Relaxed structures: Fm-3m NaCl(100) on P-42m AgIn5Se8(001)

4 cells of NaCl(100) on 2 of AgIn5Se8(001), with [001] along [010]; the film is strained by +4.6% and +4.6% in the plane and −1.7% along its normal. The learned potential PET-MAD placed the film on the substrate, for up to three pairs of terminations. DFT then relaxed up to 6 Å on each side of the interface, with the rest of the substrate held and the rest of the film rigid, and the same atoms of each slab alone.

The interface (4 Ag, 28 Cl, 20 In, 28 Na and 32 Se atoms), relaxed in r2SCAN+rVV10:
112
Lattice="0 5.8092 0 -11.6184 0 0 0 0 53.76" pbc="T T F"
Ag -0.003 0.003 6.718
Se -7.252 1.457 6.855
Se -1.731 1.735 6.915
Se -9.887 4.085 6.914
Se -4.375 4.37 6.85
In -8.605 0.021 8.413
In -5.807 2.91 8.357
In -3.013 5.795 8.41
In -11.617 2.909 8.459
Se -10.284 1.287 10.088
Se -4.516 1.35 10.11
Se -7.105 4.465 10.112
Se -1.339 4.527 10.088
In -8.714 2.905 11.421
In -2.905 2.905 11.421
Se -7.115 1.306 12.728
Se -1.306 1.306 12.728
Se -10.313 4.504 12.728
Se -4.504 4.504 12.728
In -8.714 0 14.41
In -2.905 0 14.41
In -5.809 2.905 14.41
In 0 2.905 14.41
Se -10.017 1.601 15.925
Se -4.208 1.601 15.925
Se -7.41 4.208 15.925
Se -1.601 4.208 15.925
Ag -5.809 0 17.288
Ag 0 0 17.288
Se -7.41 1.601 18.651
Se -1.601 1.601 18.651
Se -10.017 4.208 18.651
Se -4.208 4.208 18.651
In -8.714 0 20.166
In -2.905 0 20.166
In -5.809 2.905 20.166
In 0 2.905 20.166
Se -10.313 1.306 21.848
Se -4.504 1.306 21.848
Se -7.115 4.504 21.848
Se -1.306 4.504 21.848
In -8.714 2.905 23.155
In -2.905 2.905 23.155
Se -7.125 1.287 24.482
Se -1.307 1.331 24.454
Se -10.316 4.475 24.452
Se -4.495 4.518 24.483
In -8.776 0.009 26.146
In -5.811 2.901 26.127
In -2.848 5.794 26.148
In -0.003 2.901 26.177
Se -4.088 1.717 27.628
Se -7.53 4.092 27.625
Se -10.177 1.445 27.655
Se -1.427 4.375 27.656
Ag -5.815 0.006 28.329
Cl -7.174 1.345 30.507
Cl -4.457 4.443 30.508
Na -10.232 1.399 30.619
Cl -1.467 1.47 30.623
Cl -10.165 4.314 30.623
Na -1.403 4.381 30.622
Na -4.238 1.573 30.7
Na -7.388 4.209 30.697
Cl -10.143 1.428 33.35
Na -7.257 1.4 33.327
Na -1.441 1.452 33.344
Na -10.187 4.333 33.344
Na -4.373 4.385 33.326
Cl -4.374 1.474 33.369
Cl -7.26 4.313 33.368
Cl -1.49 4.358 33.35
Na -10.175 1.441 36.093
Cl -7.27 1.441 36.093
Na -4.365 1.441 36.093
Cl -1.461 1.441 36.093
Cl -10.175 4.346 36.093
Na -7.27 4.346 36.093
Cl -4.365 4.346 36.093
Na -1.461 4.346 36.093
Cl -10.175 1.441 38.82
Na -7.27 1.441 38.82
Cl -4.365 1.441 38.82
Na -1.461 1.441 38.82
Na -10.175 4.346 38.82
Cl -7.27 4.346 38.82
Na -4.365 4.346 38.82
Cl -1.461 4.346 38.82
Na -10.175 1.441 41.548
Cl -7.27 1.441 41.548
Na -4.365 1.441 41.548
Cl -1.461 1.441 41.548
Cl -10.175 4.346 41.548
Na -7.27 4.346 41.548
Cl -4.365 4.346 41.548
Na -1.461 4.346 41.548
Cl -10.175 1.44 44.27
Na -7.255 1.449 44.3
Cl -4.366 1.44 44.27
Na -1.446 1.449 44.3
Cl -7.271 4.344 44.27
Cl -1.461 4.344 44.27
Na -10.16 4.353 44.3
Na -4.351 4.353 44.3
Na -10.169 1.443 46.962
Na -4.36 1.443 46.962
Na -7.265 4.348 46.962
Na -1.455 4.348 46.962
Cl -7.266 1.44 47.061
Cl -1.457 1.44 47.061
Cl -10.171 4.344 47.061
Cl -4.362 4.344 47.061

The strained slab of Fm-3m NaCl(100) alone (28 Cl and 28 Na atoms), relaxed in r2SCAN+rVV10:
56
Lattice="0 5.8092 0 -11.6184 0 0 0 0 30.24" pbc="T T F"
Cl -7.271 1.439 6.879
Cl -1.454 1.44 6.879
Cl -10.177 4.347 6.879
Cl -4.362 4.346 6.878
Na -10.167 1.437 6.982
Na -4.355 1.45 6.975
Na -7.276 4.337 6.974
Na -1.462 4.351 6.983
Na -7.264 1.439 9.631
Na -1.458 1.443 9.638
Na -10.171 4.343 9.636
Na -4.365 4.346 9.63
Cl -10.179 1.442 9.671
Cl -4.364 1.441 9.664
Cl -7.272 4.346 9.666
Cl -1.457 4.345 9.672
Na -10.177 1.442 12.393
Cl -7.272 1.442 12.393
Na -4.368 1.442 12.393
Cl -1.463 1.442 12.393
Cl -10.177 4.346 12.393
Na -7.272 4.346 12.393
Cl -4.368 4.346 12.393
Na -1.463 4.346 12.393
Cl -10.177 1.442 15.121
Na -7.272 1.442 15.121
Cl -4.368 1.442 15.121
Na -1.463 1.442 15.121
Na -10.177 4.346 15.121
Cl -7.272 4.346 15.121
Na -4.368 4.346 15.121
Cl -1.463 4.346 15.121
Na -10.177 1.442 17.848
Cl -7.272 1.442 17.848
Na -4.368 1.442 17.848
Cl -1.463 1.442 17.848
Cl -10.177 4.346 17.848
Na -7.272 4.346 17.848
Cl -4.368 4.346 17.848
Na -1.463 4.346 17.848
Cl -10.177 1.44 20.57
Na -7.258 1.449 20.601
Cl -4.368 1.44 20.57
Na -1.448 1.449 20.601
Cl -7.273 4.345 20.57
Cl -1.464 4.345 20.57
Na -10.162 4.354 20.601
Na -4.353 4.354 20.601
Na -10.171 1.444 23.262
Na -4.362 1.444 23.262
Na -7.267 4.348 23.262
Na -1.458 4.348 23.262
Cl -7.269 1.44 23.362
Cl -1.459 1.44 23.362
Cl -10.173 4.345 23.362
Cl -4.364 4.345 23.362
